Relaxed surfaces of Ti3Mo4C7 (R-3m)

Miller indices refer to the conventional cell with roughly a = 3.0 Å, c = 55.0 Å. A slab's termination, or an adsorbate's site, needn't be the most stable one. Unless it was free, the lattice is the bulk crystal's, which may come from another functional.

A (01-12) slab (28 C, 16 Mo and 12 Ti atoms), relaxed in r2SCAN:
56
Lattice="2.9907 0 0 0 18.4297 0 0 0 26.8783" pbc="T T F"
Mo 0 12.743 7.56
Mo 0 15.56 7.835
C 1.495 11.41 8.038
C 1.495 14.082 8.421
C 1.495 16.783 8.563
Ti 0 10.088 8.877
C 1.495 8.749 9.496
Ti 0 17.921 9.63
Mo 1.495 12.523 9.962
Mo 1.495 15.316 10.233
Ti 0 7.441 10.323
C 1.495 0.695 10.489
C 0 11.161 10.661
C 1.495 6.077 10.963
C 0 13.837 10.963
C 1.495 3.356 11.116
C 0 16.531 11.174
Ti 1.495 9.832 11.422
Mo 0 1.917 11.514
Mo 0 4.713 11.761
C 0 8.48 12.122
Ti 1.495 17.71 12.165
Mo 0 12.271 12.527
Mo 0 15.072 12.793
Ti 1.495 7.153 12.884
C 0 0.461 13.104
C 1.495 10.918 13.273
C 0 3.135 13.399
C 1.495 13.596 13.479
C 0 5.813 13.605
C 1.495 16.27 13.775
Ti 0 9.578 13.995
Mo 1.495 1.659 14.085
Mo 1.495 4.46 14.351
Ti 0 17.45 14.713
C 1.495 8.251 14.757
Mo 1.495 12.018 15.117
Mo 1.495 14.814 15.365
Ti 0 6.899 15.456
C 1.495 0.2 15.704
C 0 13.375 15.762
C 1.495 2.894 15.916
C 0 10.654 15.916
C 1.495 5.57 16.217
C 0 16.036 16.389
Mo 0 1.415 16.645
Ti 1.495 9.29 16.555
Mo 0 4.208 16.916
Ti 1.495 17.24 17.249
C 0 7.982 17.383
Ti 1.495 6.643 18.001
C 0 18.377 18.315
C 0 2.649 18.457
C 0 5.321 18.84
Mo 1.495 1.171 19.043
Mo 1.495 3.988 19.319

A (10-11) slab (28 C, 16 Mo and 12 Ti atoms), relaxed in r2SCAN with the first 24 atoms held:
56
Lattice="2.9907 0 0 -1.4954 18.3689 0 0 0 27.2039" pbc="T T F"
Ti 1.495 0.122 11.542
Ti 0 10.593 11.913
C 0 6.785 12.092
C 0 4.114 12.218
C 0 1.436 12.344
Mo 1.495 15.972 12.524
Mo 1.495 13.179 12.656
C 1.495 9.367 12.835
Mo 1.495 5.555 13.015
Mo 1.495 2.762 13.146
C 0 17.298 13.326
C 0 14.62 13.452
C 0 11.949 13.578
Ti 0 8.141 13.757
Ti 0 0.243 14.129
Ti 1.495 10.715 14.5
C 1.495 6.907 14.68
C 1.495 4.236 14.805
C 1.495 1.558 14.931
Mo 0 16.094 15.112
Mo 0 13.301 15.243
C 0 9.489 15.422
Mo 0 5.677 15.602
Mo 0 2.884 15.733
Mo 1.495 15.758 7.545
Mo 1.495 12.935 7.675
C 0 17.076 8.102
C 0 11.674 8.341
C 0 14.379 8.333
Ti 1.495 18.328 9
Ti 1.495 10.506 9.356
C 1.495 1.29 9.714
C 1.495 4.102 9.986
Mo 0 15.855 9.957
Mo 0 13.054 10.081
C 0 9.253 10.184
Mo 0 2.577 10.546
Mo 0 5.321 10.553
C 1.495 17.19 10.721
C 1.495 14.497 10.887
C 1.495 11.808 10.97
Ti 1.495 8.089 11.139
C 1.495 14.725 15.708
C 1.495 17.444 15.966
C 1.495 12.043 16.243
Ti 1.495 8.265 16.325
Ti 1.495 0.383 16.654
Ti 0 10.775 17.069
C 0 7.065 17.239
C 0 4.313 17.465
C 0 1.657 17.551
Mo 1.495 5.899 18.146
C 1.495 9.581 18.098
Mo 1.495 2.937 18.204
Ti 0 8.313 18.897
C 1.495 6.941 19.678

A (01-15) slab (35 C, 20 Mo and 15 Ti atoms), relaxed in r2SCAN with the first 31 atoms held:
70
Lattice="2.9907 0 0 1.4954 18.8496 0 0 0 28.8253" pbc="T T F"
Ti 1.495 8.781 11.714
C 2.991 12.824 11.778
C 1.495 18.114 12.136
C 2.991 7.349 12.264
C 2.991 15.434 12.392
C 2.991 1.874 12.75
Ti 1.495 5.917 12.814
Mo 2.991 11.063 13.138
Mo 1.495 0.319 13.271
C 2.991 4.477 13.362
Ti 1.495 16.477 13.525
C 1.495 9.627 13.687
Mo 2.991 13.785 13.779
Mo 1.495 3.041 13.912
Ti 2.991 8.188 14.236
C 1.495 12.231 14.3
C 2.991 17.52 14.657
C 1.495 6.756 14.785
C 1.495 14.84 14.914
C 1.495 1.281 15.271
Ti 2.991 5.323 15.335
Mo 1.495 10.47 15.659
Mo 1.495 18.576 15.792
C 1.495 3.884 15.884
Ti 2.991 15.884 16.046
C 2.991 9.034 16.208
Mo 1.495 13.192 16.3
Mo 2.991 2.448 16.433
Ti 1.495 7.595 16.757
C 2.991 11.637 16.821
C 1.495 16.927 17.178
C 2.991 16.379 7.512
Mo 2.991 12.181 8.198
Ti 1.495 17.577 8.528
C 1.495 10.798 8.585
Mo 2.991 15.067 8.817
Ti 2.991 9.377 9.235
C 1.495 13.394 9.181
C 2.991 18.689 9.53
C 1.495 7.964 9.68
C 1.495 16.053 9.928
Ti 2.991 6.556 10.329
C 1.495 2.39 10.54
Mo 1.495 11.663 10.597
Mo 2.991 0.911 10.735
C 1.495 5.115 10.772
Ti 2.991 17.088 11.039
C 2.991 10.216 11.132
Mo 1.495 14.379 11.294
Mo 2.991 3.649 11.379
C 2.991 6.164 17.343
C 2.991 14.252 17.491
C 2.991 0.705 17.77
Ti 1.495 4.726 17.848
Mo 2.991 9.791 18.193
Mo 2.991 17.997 18.294
C 2.991 3.312 18.432
Ti 1.495 15.351 18.583
Mo 2.991 12.501 18.687
C 1.495 8.397 18.787
Mo 1.495 1.872 18.948
C 1.495 11.207 19.02
Ti 2.991 6.933 19.258
C 2.991 16.328 19.748
C 1.495 5.553 19.898
C 1.495 0.124 20.26
Ti 2.991 4.131 20.341
Mo 1.495 17.443 20.644
C 1.495 2.727 21
Mo 2.991 1.337 21.294

A (01-18) slab (35 C, 20 Mo and 15 Ti atoms), relaxed in r2SCAN:
70
Lattice="2.9907 0 0 0 19.6055 0 0 0 29.4333" pbc="T T F"
Mo 0 12.1 7.601
C 1.495 10.616 7.892
C 1.495 13.18 8.6
Mo 1.495 8.77 8.919
C 0 7.306 9.067
Ti 1.495 5.808 9.523
C 0 4.298 9.769
Mo 1.495 11.387 9.87
Ti 0 14.034 9.892
C 0 9.758 10.2
Ti 1.495 2.878 10.251
C 0 1.223 10.553
C 0 12.336 11.067
C 1.495 15.019 11.052
Mo 1.495 19.552 11.133
Mo 0 7.876 11.229
C 1.495 6.382 11.517
Ti 0 4.904 11.914
C 1.495 17.594 12.092
C 1.495 3.418 12.237
Mo 0 10.502 12.266
Ti 1.495 13.231 12.321
Mo 0 15.953 12.279
C 1.495 8.896 12.553
Ti 0 1.965 12.686
C 1.495 0.466 13.044
Mo 0 18.524 13.418
C 1.495 11.404 13.499
C 0 14.145 13.509
Mo 1.495 6.975 13.611
C 0 5.484 13.964
Ti 1.495 3.99 14.339
C 0 16.647 14.488
C 0 2.503 14.717
Mo 1.495 9.572 14.677
Ti 0 12.306 14.717
Mo 1.495 15.04 14.756
C 0 7.965 14.945
Ti 1.495 1.016 15.095
C 0 19.127 15.469
Mo 1.495 17.637 15.822
C 0 10.467 15.924
C 1.495 13.208 15.934
Mo 0 6.088 16.015
C 1.495 4.54 16.389
Ti 0 3.041 16.747
C 1.495 15.716 16.88
Ti 1.495 11.381 17.112
C 1.495 1.588 17.196
Mo 0 8.659 17.154
Mo 0 14.11 17.168
C 1.495 7.018 17.341
Ti 0 0.103 17.519
C 1.495 18.23 17.916
Mo 0 16.736 18.205
Mo 1.495 5.06 18.3
C 1.495 9.593 18.382
C 0 12.276 18.366
C 0 3.783 18.88
Ti 1.495 2.128 19.183
C 0 14.854 19.233
Ti 0 10.578 19.541
Mo 1.495 13.225 19.563
C 0 0.709 19.664
Ti 1.495 18.804 19.911
C 0 17.306 20.366
Mo 1.495 15.841 20.514
C 1.495 11.431 20.833
C 1.495 13.996 21.542
Mo 0 12.511 21.832

A (10-14) slab (28 C, 16 Mo and 12 Ti atoms), relaxed in r2SCAN:
56
Lattice="2.9907 0 0 0 18.6708 0 0 0 26.671" pbc="T T F"
C 0 11.834 7.513
Ti 1.495 10.584 8.437
Mo 0 15.911 8.415
Mo 0 13.042 8.919
C 1.495 17.267 8.883
C 0 9.412 9.382
C 1.495 14.67 9.363
Ti 0 18.632 9.592
C 1.495 4.181 9.972
C 1.495 11.996 9.961
C 1.495 1.366 10.096
Mo 0 5.469 10.336
Ti 1.495 8.359 10.482
Mo 0 2.753 10.734
Mo 1.495 16.303 10.863
Ti 0 10.925 11.015
Mo 1.495 13.565 11.432
C 0 17.729 11.447
C 0 7.193 11.547
C 1.495 9.804 12.019
C 0 15.098 11.978
Ti 1.495 0.449 12.091
C 0 4.56 12.204
C 0 12.46 12.497
C 0 1.885 12.648
Mo 1.495 6.107 12.723
Ti 0 8.725 13.081
Mo 1.495 3.312 13.269
Mo 0 16.796 13.402
Ti 1.495 11.383 13.59
Mo 0 14.001 13.948
C 1.495 18.223 14.023
C 1.495 7.648 14.174
C 1.495 15.548 14.467
Ti 0 0.988 14.58
C 1.495 5.01 14.693
C 0 10.304 14.652
C 1.495 12.915 15.124
C 1.495 2.379 15.224
Mo 0 6.543 15.239
Ti 1.495 9.183 15.656
Mo 0 3.805 15.808
Mo 1.495 17.355 15.937
Ti 0 11.749 16.189
Mo 1.495 14.639 16.335
C 0 0.071 16.575
C 0 8.112 16.71
C 0 15.927 16.699
Ti 1.495 1.476 17.079
C 0 5.438 17.308
C 1.495 10.696 17.289
C 0 2.841 17.788
Mo 1.495 7.066 17.752
Ti 0 9.524 18.234
Mo 1.495 4.197 18.256
C 1.495 8.274 19.158

A (0 1 -1 11) slab (35 C, 20 Mo and 15 Ti atoms), relaxed in r2SCAN with the first 28 atoms held:
70
Lattice="2.9907 0 0 1.4954 20.6607 0 0 0 26.95" pbc="T T F"
C 2.991 19.015 11.288
Mo 1.495 17.38 11.414
Mo 2.991 8.362 11.607
C 1.495 6.835 11.789
Ti 2.991 5.305 11.969
C 2.991 12.782 11.95
C 1.495 3.782 12.153
Ti 2.991 2.259 12.337
C 1.495 15.443 12.356
C 1.495 0.729 12.517
Mo 1.495 19.864 12.699
Mo 2.991 10.845 12.892
C 1.495 9.21 13.018
Ti 1.495 13.517 13.303
C 1.495 17.824 13.588
Mo 2.991 16.19 13.714
Mo 1.495 7.171 13.907
C 2.991 5.645 14.089
Ti 1.495 4.115 14.27
C 1.495 11.591 14.251
C 2.991 2.592 14.453
Ti 1.495 1.069 14.637
C 2.991 14.253 14.656
C 1.495 20.199 14.817
Mo 2.991 18.673 15
Mo 1.495 9.655 15.193
C 2.991 8.02 15.319
Ti 2.991 12.327 15.603
C 2.991 14.794 7.437
Mo 2.991 13.17 8.405
C 1.495 11.492 8.567
Ti 1.495 15.716 8.609
Mo 2.991 18.633 9.264
C 1.495 19.968 9.265
C 2.991 8.082 9.396
Mo 1.495 9.579 9.361
Ti 1.495 6.541 9.711
C 1.495 13.949 9.689
C 2.991 5.035 9.793
C 2.991 16.643 9.944
Ti 1.495 3.532 10.084
C 2.991 1.991 10.169
Mo 1.495 0.491 10.405
Mo 1.495 12.015 10.665
C 2.991 10.362 10.778
Ti 2.991 14.742 11.006
C 2.991 16.646 15.889
Mo 1.495 15.014 15.98
Mo 2.991 5.973 16.16
C 1.495 4.412 16.362
Ti 2.991 2.889 16.531
C 2.991 10.372 16.644
C 1.495 1.389 16.794
C 1.495 13.05 16.926
Ti 1.495 20.532 16.931
C 2.991 19.014 17.159
Mo 1.495 17.482 17.323
Mo 2.991 8.402 17.373
C 1.495 6.873 17.545
Ti 1.495 11.232 17.983
Mo 2.991 13.749 18.226
Mo 1.495 4.725 18.318
C 1.495 15.466 18.264
C 2.991 3.394 18.742
Ti 1.495 1.708 18.832
C 2.991 0.245 19.132
C 2.991 12.154 19.182
Ti 2.991 19.38 19.202
Mo 2.991 16.416 19.508
C 1.495 17.859 19.494

A (0 1 -1 14) slab (35 C, 20 Mo and 15 Ti atoms), relaxed in r2SCAN:
70
Lattice="2.9907 0 0 0 21.9719 0 0 0 26.1966" pbc="T T F"
C 0 13.836 7.381
C 1.495 10.461 8.209
Mo 0 12.131 8.206
C 0 6.995 8.639
Ti 1.495 14.655 8.62
C 0 0.677 8.748
C 0 3.878 8.664
Ti 1.495 2.382 8.817
Ti 1.495 5.432 8.753
Mo 1.495 8.492 8.796
Mo 1.495 21.283 9.053
C 1.495 12.791 9.548
Mo 0 17.534 9.559
C 1.495 19.059 9.592
C 0 15.477 10.02
C 0 9.117 10.299
Mo 1.495 10.772 10.357
C 1.495 5.522 10.829
C 1.495 2.462 10.874
Ti 0 3.994 10.883
Mo 0 7.039 10.878
Ti 0 13.448 10.92
Ti 0 0.946 11
C 1.495 21.377 11.033
Mo 0 19.802 11.072
Mo 1.495 16.034 11.541
C 0 17.668 11.64
C 0 11.409 11.714
C 1.495 14.031 12.312
C 1.495 7.732 12.404
Mo 0 9.355 12.473
Ti 1.495 2.551 13.048
C 0 4.099 13.007
Mo 1.495 5.636 13.006
C 0 1.012 13.098
Ti 1.495 11.998 13.098
Ti 1.495 21.446 13.148
Mo 1.495 18.36 13.191
C 0 19.898 13.189
Mo 0 14.641 13.723
C 1.495 16.264 13.792
C 1.495 9.965 13.884
C 0 12.588 14.483
C 0 6.329 14.557
Mo 1.495 7.962 14.655
Mo 0 4.195 15.124
Ti 0 1.078 15.197
C 1.495 2.619 15.164
Ti 0 10.548 15.277
Mo 0 16.958 15.318
Ti 0 20.003 15.314
C 1.495 21.534 15.323
C 1.495 18.475 15.368
Mo 1.495 13.225 15.84
C 0 14.879 15.897
C 0 8.52 16.177
C 1.495 4.938 16.605
Mo 0 6.463 16.638
C 1.495 11.205 16.648
Mo 1.495 2.713 17.144
C 0 1.347 17.449
Mo 1.495 15.505 17.401
Ti 1.495 18.564 17.444
Ti 1.495 21.615 17.379
C 0 20.119 17.533
Ti 1.495 9.342 17.577
C 0 17.002 17.558
Mo 0 11.866 17.99
C 1.495 13.536 17.987
C 0 10.16 18.816

A (0 1 -1 11) slab (70 C, 40 Mo and 30 Ti atoms), relaxed in r2SCAN:
140
Lattice="5.9815 0 0 1.4954 20.6607 0 0 0 26.2011" pbc="T T F"
Ti 1.494 20.614 7.54
C 2.99 3.999 7.95
Mo 1.457 2.704 7.975
Mo 4.523 2.704 7.975
C 5.981 4.063 7.97
C 2.994 12.806 8.045
C 5.979 12.806 8.044
Mo 4.486 14.231 8.036
Mo 1.496 14.262 8.062
Ti 1.496 11.276 8.336
Ti 4.486 11.274 8.338
C 4.487 18.432 8.348
C 1.495 18.751 8.329
C 2.99 9.779 8.425
C 5.982 9.78 8.426
C 1.496 0.704 8.629
C 4.484 0.705 8.628
Ti 1.495 8.282 8.722
Ti 4.486 8.281 8.722
C 2.991 6.736 8.823
C 5.981 6.738 8.831
Mo 1.498 5.243 9.08
Mo 4.483 5.243 9.08
C 2.975 15.191 9.294
C 5.998 15.19 9.295
Mo 1.496 16.929 9.278
Mo 4.486 16.886 9.336
Ti 3.023 19.47 9.628
Ti 5.949 19.469 9.628
C 1.485 3.044 10.022
C 4.496 3.042 10.022
Mo 2.99 1.408 10.058
Mo 5.981 1.444 10.119
Mo 2.997 13.151 10.217
Mo 5.976 13.152 10.217
C 1.496 11.617 10.378
C 4.486 11.614 10.381
Ti 2.99 10.094 10.611
Ti 5.982 10.094 10.612
C 2.977 17.554 10.633
C 5.995 17.553 10.633
C 1.495 8.569 10.764
C 4.486 8.569 10.764
Ti 2.991 7.05 11.005
Ti 5.981 7.051 11.005
C 1.496 20.194 11.018
C 4.485 20.188 11.003
C 1.496 5.511 11.151
C 4.485 5.512 11.15
Mo 2.991 3.961 11.366
Mo 5.981 3.974 11.376
Mo 2.981 15.608 11.549
Mo 5.991 15.609 11.548
C 1.496 13.971 11.644
C 4.486 13.981 11.646
Ti 1.495 18.297 11.951
Ti 4.487 18.279 11.957
C 2.99 1.925 12.264
C 5.981 1.929 12.282
Mo 1.497 0.281 12.379
Mo 4.483 0.278 12.381
Mo 1.495 11.939 12.526
Mo 4.488 11.938 12.527
C 2.991 10.41 12.715
C 5.982 10.413 12.72
Ti 1.495 8.884 12.916
Ti 4.487 8.883 12.915
C 1.494 16.349 12.896
C 4.488 16.348 12.895
C 2.991 7.353 13.099
C 5.982 7.355 13.102
Ti 1.496 5.824 13.285
Ti 4.485 5.825 13.286
C 2.992 19.02 13.305
C 5.98 19.02 13.306
C 2.991 4.295 13.481
C 5.981 4.298 13.487
Mo 1.496 2.769 13.675
Mo 4.485 2.77 13.674
Mo 1.494 14.427 13.822
Mo 4.489 14.43 13.82
C 2.991 12.779 13.919
C 5.982 12.783 13.937
Ti 5.981 17.089 14.244
Ti 2.991 17.072 14.25
C 1.495 0.737 14.557
C 4.486 0.727 14.556
Mo 1.505 19.76 14.652
Mo 4.476 19.76 14.653
Mo 2.991 10.734 14.825
Mo 5.982 10.747 14.835
C 1.495 9.197 15.051
C 4.487 9.196 15.051
Ti 2.991 7.657 15.196
Ti 5.982 7.658 15.196
C 2.99 15.175 15.183
C 5.982 15.18 15.198
C 1.495 6.139 15.437
C 4.486 6.139 15.437
Ti 2.99 4.614 15.59
Ti 5.982 4.614 15.59
C 1.509 17.815 15.568
C 4.472 17.815 15.568
C 1.495 3.091 15.823
C 4.486 3.094 15.82
Mo 2.996 1.556 15.984
Mo 5.975 1.557 15.984
Mo 2.991 13.264 16.083
Mo 5.982 13.3 16.143
C 1.506 11.664 16.179
C 4.476 11.665 16.179
Ti 1.463 15.899 16.573
Ti 4.519 15.9 16.573
Mo 2.99 18.439 16.923
Mo 5.981 18.482 16.865
C 1.511 20.177 16.907
C 4.47 20.178 16.906
Mo 1.493 9.465 17.121
Mo 4.49 9.464 17.121
C 2.991 7.97 17.37
C 5.982 7.971 17.378
Ti 1.495 6.426 17.479
Ti 4.486 6.427 17.479
C 1.495 14.003 17.573
C 4.488 14.003 17.573
C 2.99 4.928 17.775
C 5.982 4.929 17.776
Ti 1.495 3.432 17.865
Ti 4.486 3.434 17.863
C 2.991 16.618 17.872
C 5.981 16.937 17.853
Mo 1.495 0.446 18.14
Mo 4.486 0.477 18.165
C 2.994 1.902 18.157
C 5.978 1.902 18.157
C 2.991 10.645 18.231
Mo 1.534 12.004 18.226
Mo 4.449 12.004 18.226
C 5.982 10.709 18.252
Ti 2.992 14.755 18.661

A (0 1 -1 17) slab (84 C, 48 Mo and 36 Ti atoms), relaxed in r2SCAN with the first 62 atoms held:
168
Lattice="5.9815 0 0 1.4954 23.4965 0 0 0 27.3875" pbc="T T F"
Mo 2.991 18.001 11.297
Mo 5.981 18.001 11.297
C 1.495 2.921 11.395
C 4.486 2.921 11.395
Ti 1.495 0.846 11.947
Ti 4.486 0.846 11.947
C 2.991 22.269 12.499
C 5.981 22.269 12.499
Mo 1.495 7.188 12.597
Mo 4.486 7.188 12.597
C 2.991 8.72 12.718
C 5.981 8.72 12.718
Ti 1.495 10.256 12.84
Ti 4.486 10.256 12.84
C 1.495 18.557 12.847
C 4.486 18.557 12.847
Mo 2.991 3.386 12.873
Mo 5.981 3.386 12.873
C 2.991 11.786 12.958
C 5.981 11.786 12.958
Mo 2.991 20.185 13.044
Mo 5.981 20.185 13.044
C 1.495 5.014 13.07
C 4.486 5.014 13.07
Ti 1.495 13.315 13.076
Ti 4.486 13.315 13.076
C 2.991 14.851 13.199
C 5.981 14.851 13.199
Mo 1.495 16.383 13.319
Mo 4.486 16.383 13.319
C 2.991 1.303 13.418
C 5.981 1.303 13.418
Ti 1.495 22.725 13.97
Ti 4.486 22.725 13.97
C 1.495 20.651 14.522
C 4.486 20.651 14.522
Mo 2.991 5.57 14.62
Mo 5.981 5.57 14.62
C 1.495 7.103 14.74
C 4.486 7.103 14.74
Mo 1.495 1.769 14.896
Mo 4.486 1.769 14.896
Ti 2.991 8.638 14.863
Ti 5.981 8.638 14.863
C 2.991 16.939 14.87
C 5.981 16.939 14.87
C 1.495 10.168 14.981
C 4.486 10.168 14.981
C 2.991 3.396 15.092
C 5.981 3.396 15.092
Ti 2.991 11.697 15.099
Ti 5.981 11.697 15.099
Mo 1.495 18.567 15.066
Mo 4.486 18.567 15.066
C 1.495 13.233 15.222
C 4.486 13.233 15.222
Mo 2.991 14.766 15.342
Mo 5.981 14.766 15.342
C 2.991 23.181 15.44
C 5.981 23.181 15.44
Ti 2.991 21.107 15.992
Ti 5.981 21.107 15.992
C 4.486 6.144 7.562
Ti 4.486 4.112 8.056
C 1.495 1.585 8.436
C 4.486 2.034 8.468
C 2.987 11.862 8.604
C 5.985 11.862 8.604
Mo 1.495 10.459 8.747
Mo 3.043 6.62 8.845
Mo 5.929 6.62 8.845
Mo 4.486 10.467 8.754
Ti 1.495 13.557 8.834
Ti 4.487 13.558 8.835
C 2.991 15.057 8.826
C 5.981 15.054 8.827
C 4.654 21.724 8.914
C 7.316 21.726 8.918
C 1.495 8.237 8.997
Ti 1.497 16.6 9.054
Ti 4.484 16.6 9.056
C 2.99 18.169 9.066
C 5.982 18.16 9.059
Mo 2.991 23.369 9.095
Mo 5.98 23.408 9.117
C 4.486 8.275 9.177
C 2.985 4.557 9.323
C 5.987 4.557 9.323
Mo 1.474 19.653 9.329
Mo 4.508 19.654 9.329
Ti 5.996 2.435 9.849
Ti 2.976 2.435 9.85
C 2.992 0.365 10.516
C 5.98 0.365 10.516
Mo 2.975 8.782 10.6
Mo 5.998 8.782 10.6
C 1.495 10.387 10.724
C 4.486 10.381 10.724
Mo 1.495 4.975 10.799
Mo 4.486 5.001 10.856
Ti 2.992 11.915 10.856
Ti 5.98 11.916 10.856
C 1.495 13.434 10.891
C 4.486 13.436 10.892
C 2.991 20.141 10.864
C 5.982 20.12 10.863
C 3.013 6.632 11.06
C 5.959 6.632 11.06
Ti 2.99 14.962 11.052
Ti 5.982 14.964 11.051
C 1.498 16.486 11.135
C 4.483 16.487 11.135
Mo 1.479 21.78 11.077
Mo 4.503 21.78 11.077
C 2.991 19.029 16.563
C 5.981 19.029 16.565
Mo 1.496 3.949 16.655
Mo 4.486 3.949 16.657
C 2.989 5.468 16.811
C 5.983 5.468 16.81
Mo 3.003 0.155 16.882
Mo 5.969 0.155 16.882
Ti 1.495 6.995 16.884
Ti 4.486 6.993 16.884
C 1.495 15.343 16.912
C 4.486 15.343 16.912
C 2.991 8.519 17.047
C 5.981 8.519 17.047
C 1.495 1.823 17.08
C 4.486 1.822 17.082
Ti 1.495 10.039 17.082
Ti 4.486 10.039 17.081
Mo 5.981 16.944 17.109
C 2.991 11.576 17.208
C 5.982 11.581 17.215
Mo 2.991 16.983 17.164
Mo 1.498 13.152 17.321
Mo 4.483 13.152 17.321
C 1.501 21.563 17.471
C 4.481 21.563 17.471
Ti 1.465 19.451 17.97
Ti 4.516 19.451 17.97
Mo 3.006 2.319 18.608
Mo 5.966 2.319 18.608
C 1.498 17.417 18.69
C 4.484 17.417 18.69
C 5.981 13.811 18.815
Mo 5.982 21.972 18.809
C 1.496 3.792 18.873
C 4.486 3.799 18.875
Ti 2.99 5.371 18.887
Ti 5.982 5.372 18.886
C 2.991 13.776 18.874
Mo 2.991 22.338 18.874
C 3.025 0.209 19.018
C 5.947 0.209 19.018
Mo 1.471 15.302 18.987
Mo 4.511 15.302 18.987
C 1.495 6.904 19.115
C 4.486 6.905 19.116
Ti 2.991 8.404 19.105
Ti 5.981 8.407 19.105
Mo 2.991 11.479 19.191
Mo 5.982 11.475 19.197
C 1.495 10.091 19.348
C 4.486 10.092 19.348
C 5.981 19.948 19.459
Ti 5.981 17.951 19.892
